Relaxed structures: P63/m LaBr3(10-10) on F-43m GaAs(111)B

3 cells of LaBr3(10-10) on 8 of GaAs(111)B, with [1-210] along [10-1]; the film is strained by +2.2% and +0.2% in the plane and −1.3% along its normal. The learned potential PET-MAD placed the film on the substrate, for up to three pairs of terminations. DFT then relaxed up to 6 Å on each side of the interface, with the rest of the substrate held and the rest of the film rigid, and the same atoms of each slab alone.

The interface (56 As, 54 Br, 56 Ga and 18 La atoms), relaxed in r2SCAN+rVV10:
184
Lattice="7.9899 0 0 0 13.8389 0 0 0 56" pbc="T T F"
Ga 3.992 2.481 6.893
Ga 2.153 5.671 6.889
Ga 5.836 5.673 6.893
Ga 7.987 9.4 6.893
Ga 1.841 12.592 6.893
Ga 6.148 12.59 6.889
As 7.987 0.291 6.977
As 1.741 3.31 6.974
As 6.244 3.308 6.975
As 0 6.915 7.037
As 3.992 7.21 6.977
As 2.249 10.227 6.975
As 5.736 10.229 6.974
As 3.995 13.834 7.037
Ga 0.002 0.004 9.458
Ga 3.998 -0.001 9.533
Ga 1.993 3.455 9.455
Ga 5.999 3.454 9.458
Ga 0.003 6.918 9.533
Ga 3.997 6.924 9.458
Ga 2.004 10.374 9.458
Ga 5.988 10.374 9.455
As 1.993 1.155 10.322
As 6.001 1.155 10.323
As 0.002 4.604 10.322
As 3.996 4.611 10.312
As 2.006 8.074 10.323
As 5.988 8.075 10.322
As 0.001 11.53 10.312
As 3.997 11.524 10.322
Ga 1.998 1.153 12.759
Ga 5.992 1.153 12.759
Ga 0 4.613 12.759
Ga 3.995 4.613 12.759
Ga 1.998 8.073 12.759
Ga 5.992 8.073 12.759
Ga 0 11.532 12.759
Ga 3.995 11.532 12.759
As 0 2.307 13.575
As 3.995 2.307 13.575
As 1.998 5.766 13.575
As 5.992 5.766 13.575
As 0 9.226 13.575
As 3.995 9.226 13.575
As 1.998 12.686 13.575
As 5.992 12.686 13.575
Ga 0 2.307 16.021
Ga 3.995 2.307 16.021
Ga 1.998 5.766 16.021
Ga 5.992 5.766 16.021
Ga 0 9.226 16.021
Ga 3.995 9.226 16.021
Ga 1.998 12.686 16.021
Ga 5.992 12.686 16.021
As 0 0 16.837
As 3.995 0 16.837
As 1.998 3.46 16.837
As 5.992 3.46 16.837
As 0 6.919 16.837
As 3.995 6.919 16.837
As 1.998 10.379 16.837
As 5.992 10.379 16.837
Ga 0 0 19.283
Ga 3.995 0 19.283
Ga 1.998 3.46 19.283
Ga 5.992 3.46 19.283
Ga 0 6.919 19.283
Ga 3.995 6.919 19.283
Ga 1.998 10.379 19.283
Ga 5.992 10.379 19.283
As 1.998 1.153 20.099
As 5.992 1.153 20.099
As 0 4.613 20.099
As 3.995 4.613 20.099
As 1.998 8.073 20.099
As 5.992 8.073 20.099
As 0 11.532 20.099
As 3.995 11.532 20.099
Ga 1.998 1.153 22.545
Ga 5.992 1.153 22.545
Ga 0 4.613 22.545
Ga 3.995 4.613 22.545
Ga 1.998 8.073 22.545
Ga 5.992 8.073 22.545
Ga 0 11.532 22.545
Ga 3.995 11.532 22.545
As 7.989 9.222 23.234
As -0.001 2.31 23.292
As 3.995 2.302 23.296
As 1.999 12.685 23.293
As 1.999 5.754 23.403
As 5.987 5.765 23.384
As 5.991 12.706 23.426
As 3.994 9.239 23.489
Ga 7.979 8.967 25.604
Ga 4.106 2.297 25.742
Ga 7.842 2.422 25.739
Ga 1.985 12.713 25.72
Ga 5.925 5.704 25.883
Ga 2.016 5.872 25.933
Ga 5.999 12.742 25.942
Ga 3.975 8.958 26.044
As 2.007 3.395 26.44
As 1.896 10.358 26.53
As 0.073 0.124 26.579
As 6.074 10.344 26.578
As 3.901 0.024 26.718
As 5.944 3.437 26.82
As 7.934 6.844 26.761
As 4.003 6.777 27.025
Ga 1.981 1.375 28.015
Ga 0.004 10.49 28.044
Br 0.082 3.865 29.77
Br 7.956 12.494 29.782
Br 7.956 8.612 29.878
Br 3.296 3.769 31.102
Br 3.201 8.37 31.203
Br 3.196 12.904 31.174
La 1.136 1.497 31.36
La 1.119 6.005 31.489
Br 6.026 1.402 31.684
Br 6.008 6.088 31.759
La 1.095 10.634 31.815
Br 5.923 10.632 31.906
Br 0.293 3.726 33.41
Br 0.257 13.062 33.438
Br 0.273 8.257 33.527
La 5.156 3.731 33.646
La 5.103 8.326 33.725
La 5.109 12.982 33.693
Br 3.045 1.461 33.865
Br 3.033 5.994 33.933
Br 3.013 10.658 34.107
Br 6.354 1.43 35.395
Br 6.354 6.043 35.395
Br 6.354 10.656 35.395
Br 3.876 3.721 36.573
Br 3.876 8.334 36.573
Br 3.876 12.947 36.573
Br 7.215 3.736 38.023
Br 7.215 8.349 38.023
Br 7.215 12.962 38.023
La 5.116 1.421 38.267
La 5.116 6.033 38.267
La 5.116 10.646 38.267
Br 1.98 1.419 38.597
Br 1.98 6.032 38.597
Br 1.98 10.645 38.597
Br 4.255 3.731 40.185
Br 4.255 8.344 40.185
Br 4.255 12.957 40.185
La 1.12 3.728 40.516
La 1.12 8.341 40.516
La 1.12 12.954 40.516
Br 7.008 1.417 40.761
Br 7.008 6.03 40.761
Br 7.008 10.643 40.761
Br 2.359 1.43 42.21
Br 2.359 6.043 42.21
Br 2.359 10.656 42.21
Br 7.871 3.721 43.388
Br 7.871 8.334 43.388
Br 7.871 12.947 43.388
Br 3.189 3.723 44.837
Br 3.189 8.336 44.837
Br 3.189 12.949 44.837
La 1.098 1.417 45.077
La 1.098 6.03 45.077
La 1.098 10.643 45.077
Br 5.954 1.417 45.335
Br 5.954 6.03 45.335
Br 5.954 10.643 45.335
Br 0.214 3.724 46.991
Br 0.214 8.337 46.991
Br 0.214 12.95 46.991
La 5.138 3.727 47.26
La 5.138 8.34 47.26
La 5.138 12.953 47.26
Br 2.956 1.418 47.569
Br 2.956 6.031 47.569
Br 2.956 10.644 47.569
Br 6.051 1.42 49.028
Br 6.051 6.033 49.028
Br 6.051 10.646 49.028

The strained slab of P63/m LaBr3(10-10) alone (54 Br and 18 La atoms), relaxed in r2SCAN+rVV10:
72
Lattice="7.9899 0 0 0 13.8389 0 0 0 33.6" pbc="T T F"
Br 0.151 3.721 7.162
Br 0.153 8.331 7.163
Br 0.146 12.947 7.166
Br 3.244 3.716 8.624
Br 3.243 8.329 8.624
Br 3.243 12.942 8.626
La 1.059 1.412 8.933
La 1.059 6.024 8.932
La 1.059 10.636 8.933
Br 5.982 1.413 9.206
Br 5.981 6.026 9.205
Br 5.982 10.639 9.204
Br 0.242 3.722 10.861
Br 0.243 8.334 10.859
Br 0.24 12.947 10.858
La 5.096 3.721 11.117
La 5.096 8.334 11.116
La 5.096 12.947 11.116
Br 3.005 1.41 11.357
Br 3.005 6.023 11.357
Br 3.004 10.636 11.355
Br 6.313 1.418 12.806
Br 6.313 6.031 12.806
Br 6.313 10.644 12.806
Br 3.835 3.709 13.984
Br 3.835 8.322 13.984
Br 3.835 12.935 13.984
Br 7.173 3.724 15.433
Br 7.173 8.337 15.433
Br 7.173 12.95 15.433
La 5.075 1.409 15.678
La 5.075 6.021 15.678
La 5.075 10.634 15.678
Br 1.938 1.407 16.008
Br 1.938 6.02 16.008
Br 1.938 10.633 16.008
Br 4.213 3.719 17.596
Br 4.213 8.332 17.596
Br 4.213 12.945 17.596
La 1.078 3.716 17.927
La 1.078 8.329 17.927
La 1.078 12.942 17.927
Br 6.967 1.405 18.171
Br 6.967 6.019 18.171
Br 6.967 10.631 18.171
Br 2.317 1.418 19.621
Br 2.317 6.031 19.621
Br 2.317 10.644 19.621
Br 7.83 3.709 20.799
Br 7.83 8.322 20.799
Br 7.83 12.935 20.799
Br 3.147 3.711 22.248
Br 3.147 8.324 22.248
Br 3.147 12.937 22.248
La 1.056 1.405 22.488
La 1.056 6.018 22.488
La 1.056 10.631 22.488
Br 5.913 1.405 22.745
Br 5.913 6.018 22.745
Br 5.913 10.631 22.745
Br 0.173 3.712 24.402
Br 0.173 8.325 24.402
Br 0.173 12.938 24.402
La 5.097 3.715 24.671
La 5.097 8.328 24.671
La 5.097 12.941 24.671
Br 2.914 1.406 24.98
Br 2.914 6.019 24.98
Br 2.914 10.632 24.98
Br 6.01 1.408 26.438
Br 6.01 6.021 26.438
Br 6.01 10.634 26.438

The interface (56 As, 54 Br, 56 Ga and 18 La atoms), relaxed in r2SCAN+rVV10:
184
Lattice="7.9899 0 0 0 13.8389 0 0 0 57.6" pbc="T T F"
As 5.987 5.761 6.762
As 1.992 12.681 6.762
Ga 5.987 3.704 8.32
Ga 4.208 6.794 8.328
Ga 7.767 6.79 8.33
Ga 1.992 10.624 8.32
Ga 0.213 13.713 8.328
Ga 3.772 13.71 8.33
As 5.984 1.148 8.849
As 1.989 8.068 8.849
Ga 1.994 3.463 9.203
Ga 5.989 10.382 9.203
As 1.994 1.129 9.468
As 4.017 4.624 9.471
As 7.96 4.619 9.468
As 5.988 8.049 9.468
As 0.022 11.543 9.471
As 3.965 11.538 9.468
Ga 5.992 1.155 11.566
Ga 1.997 8.075 11.566
Ga 1.997 1.166 11.889
Ga 0.011 4.606 11.889
Ga 3.985 4.607 11.893
Ga 5.992 8.085 11.889
Ga 4.006 11.526 11.889
Ga 7.98 11.526 11.893
As 0 2.307 12.624
As 3.995 2.307 12.624
As 1.998 5.766 12.624
As 5.992 5.766 12.624
As 0 9.226 12.624
As 3.995 9.226 12.624
As 1.998 12.686 12.624
As 5.992 12.686 12.624
Ga 0 2.307 15.07
Ga 3.995 2.307 15.07
Ga 1.998 5.766 15.07
Ga 5.992 5.766 15.07
Ga 0 9.226 15.07
Ga 3.995 9.226 15.07
Ga 1.998 12.686 15.07
Ga 5.992 12.686 15.07
As 0 0 15.886
As 3.995 0 15.886
As 1.998 3.46 15.886
As 5.992 3.46 15.886
As 0 6.919 15.886
As 3.995 6.919 15.886
As 1.998 10.379 15.886
As 5.992 10.379 15.886
Ga 0 0 18.332
Ga 3.995 0 18.332
Ga 1.998 3.46 18.332
Ga 5.992 3.46 18.332
Ga 0 6.919 18.332
Ga 3.995 6.919 18.332
Ga 1.998 10.379 18.332
Ga 5.992 10.379 18.332
As 1.998 1.153 19.148
As 5.992 1.153 19.148
As 0 4.613 19.148
As 3.995 4.613 19.148
As 1.998 8.073 19.148
As 5.992 8.073 19.148
As 0 11.532 19.148
As 3.995 11.532 19.148
Ga 1.998 1.153 21.594
Ga 5.992 1.153 21.594
Ga 0 4.613 21.594
Ga 3.995 4.613 21.594
Ga 1.998 8.073 21.594
Ga 5.992 8.073 21.594
Ga 0 11.532 21.594
Ga 3.995 11.532 21.594
As 0 2.307 22.409
As 3.995 2.307 22.409
As 1.998 5.766 22.409
As 5.992 5.766 22.409
As 0 9.226 22.409
As 3.995 9.226 22.409
As 1.998 12.686 22.409
As 5.992 12.686 22.409
Ga 0.003 2.288 24.85
Ga 1.985 12.699 24.848
Ga 5.998 12.701 24.847
Ga 3.991 2.311 24.883
Ga 2.011 5.785 24.862
Ga 5.968 5.775 24.86
Ga 3.996 9.209 24.852
Ga 7.988 9.232 24.88
As 7.986 13.834 25.612
As 1.96 3.484 25.687
As 6.03 3.47 25.686
As 3.994 6.929 25.652
As 7.978 6.888 25.688
As 2.033 10.405 25.676
As 5.956 10.408 25.677
As 3.99 13.806 25.693
Ga 7.984 13.806 28.025
Ga 3.978 0.477 28.096
Ga 2.449 3.169 28.068
Ga 5.551 3.159 28.068
Ga 3.982 6.957 28.082
Ga 7.968 7.482 28.066
Ga 1.541 10.145 28.06
Ga 6.429 10.167 28.068
As 1.889 1.087 29.128
As 6.076 1.065 29.136
As 4.009 4.687 29.083
As 2.037 8.066 29.146
As 5.911 8.092 29.165
As 0.004 11.62 29.163
Br 4.024 11.507 31.432
Br 3.874 2.309 31.782
Br 3.859 6.847 31.782
Br 7.104 2.287 32.989
Br 7.097 6.862 32.986
Br 7.096 11.499 32.985
La 4.943 9.202 33.302
La 4.936 13.804 33.308
La 4.92 4.566 33.458
Br 1.828 4.576 33.642
Br 1.852 9.221 33.572
Br 1.849 13.776 33.573
Br 4.114 11.497 35.222
Br 4.123 2.234 35.346
Br 4.122 6.922 35.335
La 0.979 2.259 35.511
La 0.981 6.896 35.508
La 0.971 11.497 35.499
Br 6.864 9.194 35.739
Br 6.863 13.796 35.743
Br 6.866 4.574 35.808
Br 2.191 4.581 37.207
Br 2.191 9.194 37.207
Br 2.191 13.807 37.207
Br 7.704 2.259 38.385
Br 7.704 6.872 38.385
Br 7.704 11.485 38.385
Br 3.052 2.274 39.834
Br 3.052 6.887 39.834
Br 3.052 11.5 39.834
La 0.954 4.572 40.078
La 0.954 9.185 40.078
La 0.954 13.798 40.078
Br 5.807 4.57 40.409
Br 5.807 9.183 40.409
Br 5.807 13.796 40.409
Br 0.092 2.269 41.997
Br 0.092 6.882 41.997
Br 0.092 11.495 41.997
La 4.947 2.266 42.328
La 4.947 6.879 42.328
La 4.947 11.492 42.328
Br 2.846 4.569 42.572
Br 2.846 9.182 42.572
Br 2.846 13.795 42.572
Br 6.186 4.581 44.022
Br 6.186 9.194 44.022
Br 6.186 13.807 44.022
Br 3.709 2.259 45.2
Br 3.709 6.872 45.2
Br 3.709 11.485 45.2
Br 7.016 2.262 46.649
Br 7.016 6.875 46.649
Br 7.016 11.487 46.649
La 4.925 4.568 46.889
La 4.925 9.181 46.889
La 4.925 13.794 46.889
Br 1.792 4.568 47.146
Br 1.792 9.181 47.146
Br 1.792 13.794 47.146
Br 4.042 2.263 48.802
Br 4.042 6.875 48.802
Br 4.042 11.488 48.802
La 0.976 2.265 49.072
La 0.976 6.878 49.072
La 0.976 11.491 49.072
Br 6.783 4.569 49.381
Br 6.783 9.182 49.381
Br 6.783 13.795 49.381
Br 1.889 4.571 50.839
Br 1.889 9.184 50.839
Br 1.889 13.797 50.839
